Relaxed point defects in BaCa4Te5 (R-3m)

Each is one defect in a periodic cell, named by the atoms that it adds and removes. Nearby atoms may have rearranged, and its site needn't be the most stable one. Unless it was free, the lattice is the bulk crystal's, which may come from another functional.

One Te vacancy (Ba7Ca28Te34), relaxed in r2SCAN+rVV10:
69
Lattice="9.1555 7.9289 0 -20.5999 -3.9644 0 0 -2.643 18.7602" pbc="T T T"
Ba -13.734 0 0.003
Ba -9.166 0.014 0.011
Ba -4.586 -0.016 0.012
Ba -6.848 3.966 0.011
Te -13.696 -2.654 2.168
Te -18.299 -2.648 2.195
Te -6.867 1.322 2.193
Te -2.299 1.314 2.195
Te -11.453 1.359 2.168
Te -0.001 5.298 2.195
Te 4.548 5.26 2.168
Ca -16.01 -1.331 3.961
Ca -11.443 -1.306 3.961
Ca -6.866 -1.327 3.971
Ca -9.161 2.646 3.971
Ca -4.573 2.647 3.97
Ca 0 2.643 3.966
Ca 6.852 6.602 3.961
Te -13.734 0 5.774
Te -9.156 0.003 5.777
Te -4.58 -0.001 5.777
Te -0.006 0 5.774
Te -6.864 3.964 5.778
Te -2.287 3.97 5.775
Te 2.292 3.96 5.774
Ca -13.732 -2.643 7.578
Ca -9.154 -2.643 7.575
Ca -11.445 1.323 7.576
Ca -6.866 1.322 7.577
Ca -2.289 1.324 7.575
Ca 2.287 1.32 7.575
Ca 4.577 5.285 7.576
Te -11.444 -1.319 9.388
Te -6.867 -1.321 9.386
Te -2.291 -1.32 9.386
Te -9.156 2.643 9.387
Te -4.576 2.643 9.389
Te 0.001 2.644 9.386
Te 4.576 2.642 9.388
Ca -16.022 -3.966 11.188
Ca -13.735 0.002 11.188
Ca -9.154 -0.003 11.189
Ca -4.582 0.001 11.189
Ca 0 0.001 11.181
Ca -2.287 3.967 11.188
Ca 2.291 3.968 11.189
Te -9.154 -2.652 12.999
Te -13.733 -2.642 12.995
Te -4.57 -2.636 12.999
Te -11.443 1.33 13.002
Te -6.877 1.326 12.999
Te -2.283 1.317 13.002
Te 2.281 1.32 13.003
Ca -18.33 -5.273 14.794
Ca -11.439 -1.326 14.796
Ca -6.867 -1.321 14.796
Ca -2.268 -1.311 14.794
Ca -4.586 2.642 14.796
Ca -0.002 2.622 14.794
Ca 4.581 2.651 14.796
Te -16.044 -3.96 16.573
Te -11.438 -3.984 16.573
Te -9.158 0.023 16.576
Te -4.556 -0.008 16.575
Te 2.271 3.95 16.575
Te 6.88 3.983 16.574
Ba 0.002 -2.564 18.727
Ba -2.221 1.281 18.725
Ba 2.22 1.283 18.725
